Relaxed surfaces of LaNaPb2Se4 (Imma)

Miller indices refer to the conventional cell with roughly a = 6.1 Å, b = 6.1 Å, c = 24.8 Å. A slab's termination, or an adsorbate's site, needn't be the most stable one. Unless it was free, the lattice is the bulk crystal's, which may come from another functional.

A (001) slab (2 La, 2 Na, 4 Pb and 8 Se atoms), relaxed in r2SCAN:
16
Lattice="6.1268 0 0 0 6.1073 0 0 0 25.2195" pbc="T T F"
Se 1.532 3.054 8.03
Pb 1.532 0 8.133
Se 4.595 0 8.114
Pb 4.595 3.054 8.141
La 4.595 0 11.018
Na 1.532 3.054 10.978
Se 4.595 3.054 11.027
Se 1.532 0 11.127
Se 4.595 0 14.093
La 1.532 0 14.201
Se 1.532 3.054 14.192
Na 4.595 3.054 14.242
Se 1.532 0 17.106
Pb 4.595 0 17.086
Pb 1.532 3.054 17.078
Se 4.595 3.054 17.19

A (100) slab (8 La, 8 Na, 16 Pb and 32 Se atoms), relaxed in r2SCAN:
64
Lattice="6.1268 0 0 0 24.9332 0 0 0 24.801" pbc="T T F"
Se 4.595 1.406 7.752
Se 1.532 4.505 7.785
Se 4.595 7.81 7.834
Pb 1.532 8.089 7.844
Pb 4.595 16.844 7.844
Se 1.532 17.123 7.834
Se 4.595 20.428 7.785
Se 1.532 23.527 7.752
Pb 4.595 4.863 7.861
Se 1.532 10.897 7.897
Na 4.595 10.966 7.896
Na 1.532 13.967 7.896
Se 4.595 14.036 7.897
Pb 1.532 20.07 7.861
La 1.532 1.567 8.038
La 4.595 23.366 8.038
Pb 1.532 4.608 10.705
Se 4.595 4.714 10.703
Pb 4.595 7.755 10.715
Se 1.532 7.897 10.748
Se 4.595 17.036 10.748
Pb 1.532 17.178 10.715
Se 1.532 20.219 10.703
Pb 4.595 20.326 10.705
La 1.532 10.895 10.801
La 4.595 14.038 10.801
Se 1.532 1.637 10.881
Na 4.595 1.605 10.862
Se 4.595 11.009 10.944
Se 1.532 13.924 10.944
Na 1.532 23.328 10.862
Se 4.595 23.296 10.881
Se 4.595 1.458 13.857
Se 1.532 10.829 13.92
Na 4.595 10.861 13.939
Na 1.532 14.072 13.939
Se 4.595 14.104 13.92
Se 1.532 23.475 13.857
La 1.532 1.571 14
La 4.595 23.362 14
Se 1.532 4.57 14.053
Pb 4.595 4.712 14.086
Se 4.595 7.752 14.098
Pb 1.532 7.859 14.096
Pb 4.595 17.074 14.096
Se 1.532 17.181 14.098
Pb 1.532 20.221 14.086
Se 4.595 20.364 14.053
La 1.532 10.9 16.763
La 4.595 14.034 16.763
Na 4.595 1.5 16.905
Se 1.532 1.57 16.904
Pb 4.595 7.603 16.94
Pb 1.532 17.33 16.94
Na 1.532 23.433 16.905
Se 4.595 23.363 16.904
Pb 1.532 4.377 16.957
Se 4.595 4.657 16.967
Se 1.532 7.961 17.016
Se 4.595 11.061 17.049
Se 1.532 13.872 17.049
Se 4.595 16.972 17.016
Se 1.532 20.277 16.967
Pb 4.595 20.556 16.957

A (010) slab (8 La, 8 Na, 16 Pb and 32 Se atoms), relaxed in r2SCAN:
64
Lattice="6.1073 0 0 0 24.9332 0 0 0 24.8302" pbc="T T F"
Se 0 14.033 7.736
Se 3.054 16.911 7.722
Se 0 20.489 7.722
Se 3.054 23.367 7.736
Pb 0 16.929 7.779
Pb 3.054 20.47 7.779
Pb 0 4.746 7.947
Se 3.054 4.704 7.93
Pb 3.054 7.721 7.947
Se 0 7.763 7.93
Se 0 1.456 7.954
Na 3.054 1.62 8.012
Na 0 10.847 8.012
Se 3.054 11.011 7.954
La 3.054 13.934 7.965
La 0 23.466 7.965
Se 0 17.162 10.621
Pb 3.054 17.233 10.634
Pb 0 20.167 10.634
Se 3.054 20.237 10.621
Se 0 4.587 10.841
Pb 3.054 4.551 10.813
Pb 0 7.916 10.813
Se 3.054 7.88 10.841
Na 0 14.009 10.828
Na 3.054 23.391 10.828
La 0 1.608 10.886
La 3.054 10.858 10.886
Se 3.054 13.919 10.862
Se 0 23.481 10.862
Se 3.054 1.632 10.997
Se 0 10.834 10.997
Se 0 14.099 13.833
Se 3.054 23.301 13.833
La 3.054 14.075 13.944
La 0 23.325 13.944
Se 0 1.452 13.968
Na 3.054 1.542 14.002
Na 0 10.924 14.002
Se 3.054 11.014 13.968
Pb 0 17.017 14.017
Se 3.054 17.053 13.99
Se 0 20.347 13.99
Pb 3.054 20.383 14.017
Se 3.054 4.696 14.209
Pb 0 4.766 14.196
Pb 3.054 7.7 14.196
Se 0 7.771 14.209
Na 0 14.086 16.818
Na 3.054 23.313 16.818
La 0 1.467 16.866
La 3.054 10.999 16.866
Se 3.054 13.922 16.876
Se 0 17.17 16.9
Pb 3.054 17.212 16.883
Pb 0 20.187 16.883
Se 3.054 20.229 16.9
Se 0 23.478 16.876
Se 3.054 1.566 17.094
Se 0 4.444 17.108
Pb 3.054 4.463 17.051
Pb 0 8.004 17.051
Se 3.054 8.022 17.108
Se 0 10.9 17.094

A (011) slab (4 La, 4 Na, 8 Pb and 16 Se atoms), relaxed in r2SCAN:
32
Lattice="6.1073 0 0 3.0537 12.8374 0 0 0 26.7399" pbc="T T F"
Se 6.107 4.709 7.843
Pb 3.054 4.713 7.95
Se 3.054 1.938 8.501
La 6.107 1.911 8.737
Se 3.054 11.859 9.347
Na 6.107 11.735 9.434
Se 6.107 8.73 9.986
Pb 3.054 8.792 10.016
Pb 6.107 5.826 10.537
Se 3.054 5.693 10.617
Na 3.054 2.676 11.505
Se 6.107 2.513 11.555
La 3.054 12.377 12.258
Se 6.107 12.366 12.337
Se 3.054 9.445 12.816
Pb 6.107 9.487 12.822
Pb 3.054 6.275 13.918
Se 6.107 6.316 13.924
Se 3.054 3.396 14.403
La 6.107 3.384 14.482
Na 3.054 0.248 15.235
Se 6.107 0.411 15.184
Se 6.107 10.069 16.123
Pb 3.054 9.936 16.203
Pb 6.107 6.97 16.724
Se 3.054 7.031 16.754
Na 3.054 4.027 17.306
Se 6.107 3.903 17.393
La 6.107 1.014 18.003
Se 3.054 0.987 18.239
Pb 6.107 11.049 18.79
Se 3.054 11.052 18.897
